Relaxed crystal structures

HgFe2Se2 (I4/mmm), relaxed in PBEsol:
{"group": "I4/mmm", "cell": {"a": 3.587, "c": 15.932}, "sites": [["Hg", "2a", 0, 0, 0], ["Fe", "4d", 0, 0.5, 0.25], ["Se", "4e", 0, 0, 0.3401]]}
